Relaxed structures from a DFT study of an O vacancy near the interface of HfO2/SiO2 on Si0.75Ge0.25(001) strained to Si

They can include metastable forms and reference structures, such as a clean host or a free molecule. Learned potentials proposed many of the starting structures, and made any amorphous part.

A reaction's end (Ge22H5Hf33O129Si100, charge +1), relaxed in r2SCAN:
289
Lattice="10.8885 0 0 0 10.8885 0 1.0626 -0.3853 38.1647" pbc="T T T"
O 2.844 2.736 0.092
O 8.313 8.109 0.148
Si 4.047 3.837 0.23
Si 9.476 9.246 0.213
Si 1.59 1.725 0.325
Si 1.997 7.031 0.295
Si 4.07 9.363 0.292
Si 7.204 6.955 0.409
Si 7.501 1.778 0.488
Si 9.141 3.545 0.494
Ge 2.82 0.029 1.547
Si 0.243 8.107 1.508
Si 8.509 0.024 1.642
Si 5.675 2.744 1.615
Si 3.065 5.477 1.643
Ge 5.586 8.149 1.641
Ge 8.297 5.359 1.742
Ge 0.063 2.72 1.771
Si 4.291 1.342 2.943
Ge 1.555 4.176 3.001
Si 9.807 6.756 2.968
Si 1.518 9.489 2.979
Ge 7.018 9.582 2.976
Si 6.913 4.057 3.144
Si 4.332 6.771 3.117
Si 9.764 1.259 3.183
Si 5.609 0.005 4.379
Ge 2.928 2.7 4.363
Si 8.342 2.677 4.436
Si 0.198 5.469 4.44
Ge 8.399 8.124 4.353
Si 2.909 8.163 4.377
Si 5.645 5.435 4.523
Si 0.253 10.804 4.481
Si 1.588 1.329 5.812
Si 6.972 1.327 5.761
Si 4.253 4.066 5.795
Si 9.734 4.056 5.787
Si 1.563 6.812 5.761
Si 7.04 6.793 5.83
Si 4.285 9.508 5.774
Si 9.735 9.477 5.787
Ge 8.348 -0.039 7.149
Si 2.966 -0.001 7.173
Si 0.206 2.69 7.169
Ge 5.606 2.674 7.152
Ge 2.898 5.439 7.172
Si 8.407 5.431 7.176
Ge 11.063 8.098 7.18
Si 5.655 8.154 7.174
Si 9.733 1.325 8.535
Ge 6.999 4.074 8.543
Ge 1.565 9.52 8.543
Si 4.294 1.324 8.598
Si 1.539 4.059 8.564
Si 9.722 6.743 8.614
Si 4.313 6.776 8.551
Si 7.004 9.491 8.578
Si 11.036 -0.046 9.915
Si 2.943 2.738 9.912
Si 5.627 5.417 9.944
Si 5.689 -0.016 9.957
Ge 8.354 2.654 9.959
Si 11.084 5.384 9.978
Ge 2.952 8.128 9.959
Si 8.363 8.136 9.953
Si 1.539 1.348 11.15
Si 9.689 4.042 11.326
Si 1.557 6.755 11.335
Si 6.987 6.77 11.283
Si 4.343 9.526 11.297
Si 7.012 1.3 11.42
Si 4.314 4.052 11.357
Si 9.702 9.497 11.361
Ge 2.94 0.076 12.545
Ge 11.043 2.569 12.6
Si 2.954 5.445 12.692
Ge 8.318 5.42 12.714
Ge 5.676 8.148 12.717
Si 11.09 8.125 12.696
Si 8.362 -0.069 12.821
Si 5.662 2.682 12.781
Ge 1.558 3.992 13.913
Si 1.62 9.551 13.917
Si 4.277 1.304 14.111
Si 4.267 6.799 14.125
Si 9.737 6.796 14.085
Si 9.798 1.208 14.171
Si 6.997 4.026 14.191
Ge 7.03 9.467 14.311
Si 10.923 5.167 15.237
Si 3.365 8.712 15.194
Si 2.638 2.455 15.303
Si 8.733 2.906 15.375
Si 5.092 10.385 15.392
Si 0.597 0.058 15.499
Si 5.846 5.699 15.451
Si 8.223 7.802 15.591
O 9.827 4.063 15.823
O 1.611 1.303 15.879
O 7.067 6.695 15.875
H 0.818 5.798 16.322
O 3.055 3.317 16.613
O 8.182 2.178 16.73
H 5.276 -0.164 16.833
O 2.469 8.617 16.824
O 5.068 5.475 16.872
O 8.812 8.133 17.091
H 2.856 8.017 17.48
Si 1.123 9.633 17.522
O 6.438 3.601 17.991
O 10.091 6.035 18.146
Si 7.831 2.789 18.191
Si 2.572 3.462 18.153
O 1.044 4.052 18.227
O 11.101 8.489 18.205
Si 5.298 4.713 18.278
Si 9.729 7.602 18.326
O 9.181 3.604 18.633
O 1.924 10.418 18.683
O 2.678 2.017 18.834
O 3.795 4.333 18.797
Si 10.485 4.588 18.812
O 7.412 1.615 19.192
O 5.964 5.624 19.434
Si 2.034 0.831 19.694
O 8.996 7.832 19.766
O 11.402 1.292 20.03
O 6.616 10.136 20.146
Si 7.494 0.6 20.439
O 10.713 4.815 20.377
O 9.091 0.29 20.584
O 2.874 0.544 21.027
Si 6.391 5.24 20.96
Si 10.349 1.064 21.218
O 7.828 4.566 21.216
Si 9.187 8.05 21.377
Hf 5.979 8.859 21.502
O 5.278 4.209 21.57
O 6.397 6.717 21.65
O 10.384 8.989 21.706
O 7.06 1.244 21.841
O 3.226 5.78 21.804
O 4.125 8.248 21.947
O 10.009 2.459 22.041
Hf 9.706 4.505 21.995
O 9.302 6.628 22.207
O 7.86 8.64 22.209
O 2.87 3.148 22.297
Si 3.88 4.394 22.332
O 1.538 7.725 22.297
O 11.001 0.31 22.494
Si 3.006 7.218 22.503
O 5.334 10.333 22.753
Hf 3.155 1.049 22.948
O 11.29 4.84 23.294
Hf 0.683 9.259 23.279
O 2.572 9.974 23.446
Hf 7.581 6.687 23.488
Hf 6.565 0.877 23.729
O 4.893 1.993 23.763
O 1.588 1.832 23.871
O 3.828 4.637 23.986
O 6.468 5.054 23.953
Hf 10.426 1.564 24.125
O 8.857 4.901 24.087
O 8.403 2.012 24.169
O 3.351 7.253 24.178
O 5.87 7.667 24.165
Hf 1.844 3.849 24.324
Hf 4.418 9.236 24.317
O 11.459 7.85 24.809
Hf 10.427 6.055 24.894
O 8.734 7.483 24.941
O 10.634 10.625 24.89
Hf 5.033 5.956 25.121
O 6.216 10.167 25.061
O 3.71 0.351 25.216
Hf 7.494 3.641 25.159
O 11 3.098 25.407
O 1.381 5.502 25.614
O 6.577 1.698 25.716
Hf 4.538 2.224 25.9
O 2.711 3.032 26.045
O 5.58 4.041 26.055
Hf 2.149 7.336 26.168
O 3.712 8.789 26.204
O 6.696 6.292 26.457
O 3.756 6.045 26.648
O 8.598 9.789 26.682
O 9.788 6.011 26.762
Hf 6.809 -0.236 26.934
Hf 8.294 7.606 26.942
Hf 10.515 10.44 26.949
O 1.452 0.795 27.002
O 7.99 3.776 27.049
O 1.272 9.135 27.026
Hf 3.008 10.49 27.079
O 9.92 1.475 27.182
Hf 0.931 2.733 27.314
O 4.69 0.89 27.51
O 6.499 8.817 27.716
Hf 6.502 4.931 28.031
O 1.938 6.915 28.221
O 9.962 7.955 28.183
O 7.267 1.144 28.352
O 10.384 3.931 28.354
Hf 8.87 2.512 28.533
O 2.24 3.797 28.468
O 4.905 3.659 28.565
Hf 3.367 5.482 28.639
O 8.01 6.187 28.692
Hf 9.943 5.867 28.913
O 5.216 6.388 28.991
O 2.756 9.735 29.032
O 10.613 10.347 29.026
Hf 0.821 8.522 29.139
Hf 5.597 1.894 29.358
O 0.916 1.879 29.496
Hf 5.763 8.324 29.548
O 7.29 3.486 29.552
O 5.411 10.481 29.804
O 3.729 1.514 30.046
O 11.064 6.941 30.269
O 9.27 1.894 30.424
Hf 2.351 2.973 30.353
O 2.911 5.113 30.526
O 7.375 8.189 30.529
Hf 10.892 0.499 30.741
Hf 3.615 10.368 30.678
O 9.527 4.676 30.89
O 4.4 8.47 31.043
O 0.894 9.367 31.045
O 5.842 2.517 31.389
Hf 7.92 3.251 31.549
O 1.94 0.861 31.749
O 1.047 3.698 31.797
Si 10.566 4.508 32.108
Si 7.7 8.404 32.098
O 3.491 3.381 32.225
O 7.065 4.934 32.228
Hf 11.152 7.873 32.304
O 9.87 0.101 32.426
O 2.383 7.216 32.413
O 9.161 7.845 32.368
O 7.45 9.956 32.452
Hf 2.505 5.188 32.607
Si 4.823 2.603 32.667
O 7.793 1.709 32.779
O 11.224 5.817 32.778
O 3.202 9.838 32.849
O 6.489 7.594 32.919
O 4.255 1.115 33.025
Si 8.395 0.248 33.067
Si 2.739 0.477 33.138
O 4.713 5.944 33.09
Hf 4.043 7.951 33.12
O 9.749 3.583 33.205
Si 6.362 5.94 33.245
O 5.429 3.315 34.005
O 11.187 8.714 34.1
O 1.915 0.776 34.456
O 2.429 5.177 34.568
O 8.251 0.054 34.69
O 7.17 5.832 34.66
Si 9.968 3.423 34.867
O 3.404 7.591 34.975
O 11.495 2.876 35.211
O 8.779 2.492 35.41
O 9.626 4.9 35.414
O 9.247 7.455 35.406
O 3.477 2.53 35.486
Si 5.104 2.783 35.529
Si 10.747 8.119 35.527
Si 1.943 1.952 35.582
Si 8.476 6.044 35.614
Si 2.428 6.424 35.595
Si 7.796 1.224 35.704
O 6.183 1.551 35.66
O 11.81 6.954 35.883
O 5.438 3.766 36.793
O 10.808 9.185 36.785
O 1.847 1.254 37.043
O 2.837 5.838 37.063
O 7.865 5.955 37.118
O 8.117 0.75 37.208
H 10.705 3.604 37.345
H 5.792 9.554 37.256
O 4.019 7.881 37.982

A reaction's end (Ge22H5Hf33O129Si100, charge +1), relaxed in r2SCAN:
289
Lattice="10.8885 0 0 0 10.8885 0 1.0626 -0.3853 38.1647" pbc="T T T"
O 2.843 2.742 0.093
O 8.312 8.114 0.148
Si 4.047 3.842 0.229
Si 9.475 9.251 0.212
Si 1.589 1.729 0.326
Si 1.996 7.037 0.296
Si 4.07 9.369 0.293
Si 7.203 6.959 0.408
Si 7.5 1.782 0.489
Si 9.141 3.55 0.495
Ge 2.82 0.035 1.549
Si 0.242 8.114 1.509
Si 8.509 0.029 1.643
Si 5.674 2.749 1.616
Si 3.065 5.482 1.644
Ge 5.585 8.154 1.641
Ge 8.297 5.365 1.743
Ge 0.063 2.725 1.772
Si 4.291 1.349 2.945
Ge 1.555 4.182 3.002
Si 9.806 6.762 2.969
Si 1.518 9.496 2.98
Ge 7.018 9.587 2.978
Si 6.913 4.063 3.145
Si 4.332 6.777 3.119
Si 9.764 1.264 3.185
Si 5.609 0.011 4.38
Ge 2.928 2.707 4.365
Si 8.343 2.683 4.438
Si 0.198 5.475 4.441
Ge 8.399 8.13 4.356
Si 2.909 8.17 4.379
Si 5.646 5.442 4.526
Si 0.254 10.811 4.484
Si 1.589 1.336 5.817
Si 6.973 1.333 5.762
Si 4.253 4.073 5.797
Si 9.734 4.063 5.789
Si 1.563 6.819 5.762
Si 7.04 6.799 5.834
Si 4.285 9.515 5.778
Si 9.736 9.483 5.789
Si 2.968 0.006 7.18
Ge 8.348 -0.033 7.151
Si 0.207 2.699 7.172
Ge 5.606 2.679 7.153
Ge 2.9 5.45 7.174
Si 8.409 5.438 7.181
Ge 11.062 8.102 7.182
Si 5.655 8.161 7.178
Si 9.733 1.332 8.536
Ge 6.995 4.081 8.544
Ge 1.565 9.523 8.545
Si 4.3 1.329 8.605
Si 1.541 4.071 8.565
Si 4.313 6.785 8.558
Si 9.723 6.751 8.622
Si 7.006 9.496 8.582
Si 11.033 -0.045 9.915
Si 2.949 2.754 9.909
Si 5.695 -0.014 9.968
Ge 8.35 2.659 9.957
Si 5.631 5.428 9.95
Si 11.09 5.395 9.986
Ge 2.951 8.137 9.969
Si 8.361 8.141 9.96
Si 1.547 1.353 11.13
Si 9.681 4.053 11.319
Si 6.984 6.781 11.297
Si 4.351 9.526 11.31
Si 7.026 1.299 11.431
Si 4.316 4.064 11.364
Si 1.559 6.767 11.353
Si 9.702 9.5 11.37
Ge 2.935 0.086 12.534
Ge 11.028 2.554 12.568
Ge 8.323 5.429 12.72
Si 2.976 5.47 12.709
Ge 5.663 8.138 12.741
Si 11.093 8.146 12.714
Si 8.37 -0.075 12.844
Si 5.674 2.692 12.778
Ge 1.508 4.017 13.862
Si 1.651 9.565 13.921
Si 4.304 1.285 14.096
Si 9.73 6.813 14.101
Si 9.829 1.21 14.183
Si 7.002 4.033 14.194
Si 4.244 6.836 14.181
Ge 7.012 9.471 14.329
Si 2.698 2.544 15.208
Si 10.913 5.179 15.25
Si 3.292 8.701 15.339
Si 8.74 2.904 15.37
Si 5.062 10.364 15.417
Si 0.538 -0.054 15.546
Si 5.83 5.691 15.462
Si 8.2 7.8 15.612
O 9.833 4.058 15.831
O 7.051 6.684 15.897
O 1.689 1.277 16.001
H 0.832 5.781 16.33
O 3.019 3.388 16.555
O 8.203 2.16 16.72
H 5.296 -0.101 16.829
O 2.476 8.62 16.804
O 5.066 5.399 16.876
H 1.917 1.297 16.967
O 8.793 8.129 17.109
Si 1.248 9.444 17.516
O 6.476 3.574 18.009
Si 2.56 3.477 18.112
O 10.036 6.004 18.14
Si 7.862 2.754 18.19
O 1.055 4.081 18.242
O 11.101 8.426 18.213
Si 5.316 4.663 18.286
Si 9.72 7.583 18.332
O 2.534 1.911 18.554
O 9.215 3.552 18.646
O 1.891 10.368 18.688
O 3.831 4.194 18.816
Si 10.476 4.587 18.823
O 7.439 1.569 19.172
O 5.945 5.593 19.442
Si 2.009 0.804 19.635
O 8.995 7.815 19.779
O 11.408 1.319 20.018
O 6.64 10.113 20.139
Si 7.514 0.576 20.434
O 10.709 4.821 20.385
O 9.112 0.277 20.595
O 2.919 0.638 20.938
Si 6.386 5.22 20.966
Si 10.365 1.067 21.214
O 7.825 4.55 21.215
Si 9.18 8.039 21.387
Hf 5.979 8.837 21.48
O 5.276 4.19 21.582
O 6.389 6.698 21.651
O 10.361 8.99 21.738
O 7.069 1.238 21.823
O 3.235 5.783 21.8
O 10.016 2.455 22.042
Hf 9.701 4.501 22.002
O 4.128 8.251 21.982
O 9.297 6.619 22.218
O 7.846 8.622 22.214
O 2.85 3.162 22.281
Si 3.875 4.394 22.333
O 1.536 7.724 22.294
O 11.048 0.317 22.476
Si 3.002 7.213 22.507
O 5.356 10.317 22.732
Hf 3.143 1.065 22.902
O 11.286 4.84 23.297
Hf 0.688 9.26 23.279
O 2.579 9.994 23.398
Hf 7.57 6.681 23.496
Hf 6.564 0.87 23.708
O 4.876 1.974 23.734
O 1.598 1.838 23.87
O 3.823 4.627 23.987
O 6.463 5.044 23.957
Hf 10.433 1.563 24.118
O 8.852 4.895 24.09
O 8.406 2.003 24.163
O 3.339 7.244 24.18
O 5.863 7.654 24.175
Hf 1.839 3.852 24.33
Hf 4.415 9.234 24.294
O 11.459 7.851 24.809
Hf 10.421 6.058 24.893
O 8.728 7.48 24.943
O 10.637 10.624 24.88
O 6.211 10.165 25.047
Hf 5.028 5.948 25.127
O 3.704 0.34 25.21
Hf 7.489 3.631 25.16
O 10.997 3.088 25.406
O 1.371 5.499 25.618
O 6.566 1.695 25.694
Hf 4.525 2.211 25.878
O 2.706 3.031 26.049
O 5.572 4.03 26.059
Hf 2.147 7.333 26.168
O 3.705 8.787 26.187
O 6.692 6.285 26.46
O 3.75 6.04 26.651
O 8.596 9.787 26.674
O 9.782 6.009 26.761
Hf 6.807 -0.239 26.92
Hf 8.29 7.602 26.944
Hf 10.514 10.437 26.944
O 1.45 0.79 26.999
O 7.984 3.771 27.049
O 1.269 9.132 27.024
Hf 3.008 10.485 27.072
O 9.918 1.469 27.18
Hf 0.929 2.728 27.317
O 4.684 0.896 27.502
O 6.495 8.819 27.71
Hf 6.499 4.928 28.036
O 1.936 6.914 28.223
O 9.958 7.953 28.181
O 7.259 1.145 28.338
O 10.378 3.926 28.351
Hf 8.866 2.507 28.53
O 2.234 3.797 28.471
O 4.899 3.67 28.583
Hf 3.367 5.48 28.644
O 8.008 6.184 28.694
Hf 9.941 5.863 28.912
O 5.214 6.393 28.991
O 2.756 9.731 29.028
O 10.611 10.345 29.021
Hf 0.819 8.52 29.136
Hf 5.591 1.894 29.354
O 0.913 1.876 29.494
Hf 5.76 8.329 29.546
O 7.288 3.481 29.551
O 5.406 10.484 29.8
O 3.724 1.513 30.043
O 11.06 6.939 30.268
O 9.265 1.887 30.421
Hf 2.348 2.972 30.354
O 2.904 5.113 30.529
O 7.373 8.194 30.526
Hf 10.889 0.496 30.738
Hf 3.61 10.368 30.675
O 9.525 4.672 30.89
O 4.399 8.473 31.043
O 0.892 9.366 31.042
O 5.84 2.512 31.387
Hf 7.917 3.247 31.548
O 1.936 0.861 31.747
O 1.044 3.694 31.8
Si 10.564 4.506 32.109
Si 7.698 8.403 32.096
O 3.49 3.38 32.224
O 7.062 4.93 32.227
Hf 11.15 7.871 32.303
O 9.869 0.099 32.425
O 2.381 7.214 32.412
O 9.159 7.844 32.364
O 7.449 9.954 32.454
Hf 2.503 5.186 32.61
Si 4.821 2.601 32.665
O 7.792 1.708 32.78
O 11.222 5.815 32.777
O 3.196 9.836 32.847
O 6.487 7.592 32.915
O 4.251 1.113 33.024
Si 8.394 0.247 33.069
Si 2.735 0.475 33.137
O 4.71 5.943 33.091
Hf 4.04 7.951 33.118
O 9.746 3.583 33.206
Si 6.36 5.938 33.243
O 5.427 3.312 34.003
O 11.184 8.714 34.098
O 1.912 0.777 34.456
O 2.427 5.179 34.571
O 8.252 0.054 34.691
O 7.169 5.832 34.658
Si 9.966 3.424 34.868
O 3.402 7.593 34.975
O 11.494 2.877 35.212
O 8.777 2.493 35.412
O 9.625 4.901 35.415
O 9.245 7.456 35.406
O 3.476 2.53 35.485
Si 5.103 2.783 35.528
Si 10.745 8.121 35.526
Si 1.942 1.953 35.581
Si 8.475 6.045 35.613
Si 2.427 6.427 35.596
Si 7.795 1.225 35.706
O 6.182 1.551 35.661
O 11.809 6.957 35.884
O 5.437 3.768 36.791
O 10.806 9.188 36.784
O 1.847 1.256 37.044
O 2.836 5.843 37.065
O 7.863 5.959 37.118
O 8.116 0.753 37.21
H 10.706 3.607 37.346
H 5.791 9.56 37.257
O 4.018 7.887 37.983

A reaction's end (Ge22H5Hf33O129Si100, charge +1), relaxed in HSE06:
289
Lattice="10.8885 0 0 0 10.8885 0 1.0626 -0.3853 38.1647" pbc="T T T"
O 2.841 2.75 0.118
Si 4.045 3.845 0.237
O 8.31 8.128 0.169
Si 9.476 9.258 0.215
Si 1.593 1.734 0.337
Si 1.996 7.053 0.296
Si 4.063 9.384 0.29
Si 7.202 6.973 0.412
Si 7.494 1.79 0.501
Si 9.128 3.555 0.505
Si 0.241 8.124 1.509
Ge 2.82 0.045 1.558
Si 8.509 0.038 1.641
Si 5.671 2.761 1.623
Si 3.065 5.497 1.639
Ge 5.579 8.168 1.637
Ge 8.293 5.376 1.747
Ge 0.057 2.737 1.771
Si 4.289 1.362 2.947
Ge 1.549 4.202 2.993
Si 9.805 6.776 2.965
Si 1.51 9.507 2.979
Ge 7.011 9.603 2.971
Si 6.905 4.078 3.145
Si 4.327 6.791 3.115
Si 9.757 1.277 3.181
Ge 8.393 8.145 4.343
Si 5.605 0.027 4.375
Ge 2.921 2.725 4.354
Si 8.338 2.699 4.427
Si 0.193 5.491 4.434
Si 2.904 8.185 4.37
Si 5.64 5.459 4.519
Si 0.248 10.827 4.473
Si 6.966 1.353 5.749
Si 1.558 6.837 5.75
Si 1.578 1.354 5.799
Si 4.246 4.092 5.783
Si 9.726 4.08 5.775
Si 7.033 6.818 5.822
Si 4.277 9.533 5.765
Si 9.728 9.504 5.772
Ge 8.341 -0.013 7.132
Ge 5.601 2.703 7.136
Si 2.957 0.029 7.155
Si 0.199 2.717 7.152
Ge 2.894 5.467 7.159
Si 8.402 5.457 7.162
Ge 11.059 8.13 7.161
Si 5.646 8.179 7.16
Si 9.726 1.355 8.514
Si 1.531 4.085 8.542
Ge 6.988 4.107 8.529
Si 4.308 6.804 8.538
Ge 1.561 9.55 8.528
Si 4.279 1.356 8.575
Si 9.714 6.781 8.588
Si 6.991 9.52 8.558
Si 5.667 0.015 9.924
Si 11.024 -0.017 9.89
Ge 8.344 2.68 9.936
Si 2.942 2.778 9.891
Si 11.085 5.428 9.938
Si 5.621 5.452 9.934
Ge 2.949 8.158 9.946
Si 8.347 8.162 9.927
Si 1.541 1.372 11.109
Si 4.301 4.097 11.348
Si 9.676 4.106 11.268
Si 1.554 6.78 11.315
Si 6.973 6.811 11.272
Si 4.357 9.542 11.284
Si 9.685 9.524 11.325
Si 6.976 1.331 11.381
Ge 2.948 0.107 12.507
Ge 11.071 2.667 12.511
Si 2.974 5.516 12.695
Ge 8.311 5.457 12.685
Si 11.062 8.14 12.652
Ge 5.678 8.175 12.733
Si 8.303 -0.064 12.756
Si 5.649 2.72 12.759
Si 1.661 9.5 13.848
Ge 1.562 4.056 13.887
Si 9.683 1.351 13.988
Si 4.282 1.318 14.081
Si 9.726 6.822 14.066
Si 6.966 4.093 14.163
Si 4.248 6.885 14.171
Ge 7.031 9.498 14.334
Si 0.566 0.246 15.022
Si 2.639 2.486 15.241
Si 10.91 5.197 15.222
Si 8.685 2.973 15.335
Si 3.304 8.746 15.337
Si 5.068 10.409 15.389
Si 5.842 5.752 15.46
Si 8.252 7.819 15.616
O 1.55 1.322 15.715
O 9.811 4.085 15.775
O 7.068 6.741 15.895
H 0.786 5.807 16.327
O 3.03 3.263 16.596
O 8.184 2.179 16.665
H 0.518 10.194 16.72
H 5.293 -0.067 16.803
O 2.521 8.63 16.814
O 5.107 5.411 16.869
O 8.928 8.101 17.091
Si 1.379 9.336 17.715
O 6.466 3.545 18.007
Si 2.578 3.392 18.146
O 10.062 5.939 18.15
Si 7.853 2.725 18.162
O 1.06 3.995 18.236
Si 5.317 4.651 18.276
O 11.214 8.302 18.331
Si 9.786 7.517 18.354
O 9.213 3.505 18.617
O 2.663 1.925 18.782
O 3.823 4.23 18.777
Si 10.495 4.51 18.816
O 2.017 10.293 18.82
O 7.451 1.521 19.129
O 5.962 5.558 19.442
Si 2.073 0.772 19.725
O 9.024 7.774 19.773
O 11.438 1.219 20.049
O 6.644 10.088 20.131
Si 7.514 0.554 20.417
O 10.705 4.74 20.378
O 9.109 0.26 20.59
Si 6.385 5.194 20.971
O 2.93 0.569 21.055
Si 10.369 1.021 21.226
O 7.821 4.53 21.239
Si 9.198 7.999 21.382
Hf 5.99 8.813 21.475
O 5.272 4.175 21.592
O 6.385 6.673 21.652
O 10.377 8.944 21.744
O 7.063 1.213 21.806
O 3.239 5.763 21.83
O 10.03 2.417 22.045
Hf 9.705 4.464 22.005
O 4.146 8.23 22.007
O 9.306 6.58 22.211
O 7.859 8.578 22.194
O 2.861 3.146 22.34
O 1.556 7.71 22.309
Si 3.884 4.377 22.362
O 11.008 0.273 22.508
Si 3.017 7.197 22.528
O 5.395 10.276 22.749
Hf 3.148 1.038 22.98
O 11.277 4.808 23.309
Hf 0.695 9.234 23.294
Hf 7.58 6.65 23.488
O 2.586 9.956 23.451
Hf 6.578 0.855 23.704
O 4.9 1.956 23.753
O 1.576 1.821 23.879
O 3.837 4.616 24.012
O 6.472 5.025 23.979
Hf 10.431 1.544 24.128
O 8.855 4.873 24.095
O 8.404 1.994 24.16
O 3.355 7.227 24.198
O 5.88 7.626 24.191
Hf 1.842 3.834 24.342
Hf 4.439 9.204 24.302
O 11.461 7.828 24.82
Hf 10.425 6.033 24.899
O 8.732 7.444 24.943
O 10.639 10.612 24.902
Hf 5.043 5.929 25.148
O 6.216 10.161 25.063
O 3.707 0.343 25.217
Hf 7.495 3.617 25.177
O 11.004 3.073 25.422
O 1.379 5.488 25.617
O 6.58 1.683 25.699
Hf 4.543 2.199 25.889
O 2.714 3.007 26.05
O 5.584 4.017 26.081
Hf 2.156 7.319 26.175
O 3.709 8.781 26.192
O 6.699 6.27 26.483
O 3.756 6.033 26.666
O 8.606 9.766 26.685
O 9.787 5.995 26.769
Hf 6.822 -0.249 26.929
Hf 8.301 7.582 26.949
O 1.456 0.774 27.016
O 1.28 9.12 27.034
Hf 10.524 10.426 26.957
O 7.986 3.756 27.069
Hf 3.014 10.472 27.079
O 9.928 1.457 27.2
Hf 0.935 2.711 27.327
O 4.695 0.885 27.506
O 6.509 8.813 27.725
Hf 6.511 4.918 28.056
O 1.943 6.899 28.227
O 9.975 7.931 28.183
O 7.263 1.136 28.349
O 10.385 3.913 28.363
Hf 8.872 2.497 28.543
O 2.245 3.779 28.479
O 4.913 3.664 28.608
Hf 3.376 5.465 28.651
O 8.023 6.175 28.704
Hf 9.954 5.855 28.914
O 5.217 6.387 29.005
O 2.768 9.718 29.034
O 10.621 10.325 29.032
Hf 0.831 8.507 29.14
Hf 5.599 1.879 29.367
O 0.921 1.865 29.516
O 7.298 3.465 29.569
Hf 5.771 8.324 29.556
O 5.407 10.474 29.805
O 3.734 1.503 30.057
O 11.066 6.931 30.273
O 9.268 1.868 30.429
Hf 2.357 2.963 30.363
O 2.9 5.097 30.533
O 7.381 8.205 30.54
Hf 10.893 0.481 30.745
Hf 3.614 10.361 30.683
O 9.543 4.644 30.916
O 0.9 9.352 31.046
O 4.413 8.475 31.056
O 5.856 2.49 31.405
Hf 7.93 3.234 31.562
O 1.948 0.841 31.759
O 1.065 3.681 31.821
Si 10.585 4.488 32.129
Si 7.716 8.401 32.105
O 3.511 3.379 32.222
O 7.075 4.915 32.248
Hf 11.162 7.857 32.305
O 9.881 0.09 32.437
O 2.4 7.206 32.421
O 9.174 7.839 32.364
O 7.468 9.945 32.48
Hf 2.52 5.181 32.615
Si 4.83 2.591 32.673
O 7.817 1.7 32.796
O 11.244 5.804 32.776
O 6.509 7.583 32.92
O 3.216 9.833 32.858
O 4.252 1.111 33.038
Si 8.413 0.239 33.085
Si 2.745 0.466 33.148
O 4.734 5.945 33.103
Hf 4.058 7.946 33.125
O 9.777 3.575 33.236
Si 6.381 5.934 33.253
O 5.426 3.3 34.014
O 11.19 8.7 34.102
O 1.921 0.774 34.464
O 2.442 5.188 34.577
O 8.267 0.052 34.708
O 7.188 5.834 34.667
Si 9.985 3.416 34.894
O 3.423 7.596 34.981
O 11.51 2.869 35.244
O 8.8 2.482 35.431
O 9.63 4.889 35.44
O 9.266 7.444 35.419
O 3.487 2.513 35.503
Si 5.11 2.771 35.538
Si 10.761 8.117 35.531
Si 1.955 1.939 35.596
Si 8.488 6.042 35.625
Si 2.446 6.435 35.598
Si 7.808 1.223 35.716
O 6.198 1.549 35.666
O 11.832 6.966 35.893
O 5.44 3.753 36.801
O 10.811 9.183 36.789
O 1.864 1.239 37.055
O 2.85 5.856 37.069
O 7.869 5.97 37.125
O 8.112 0.761 37.226
H 5.779 9.576 37.254
H 10.687 3.608 37.354
O 4.004 7.91 37.992
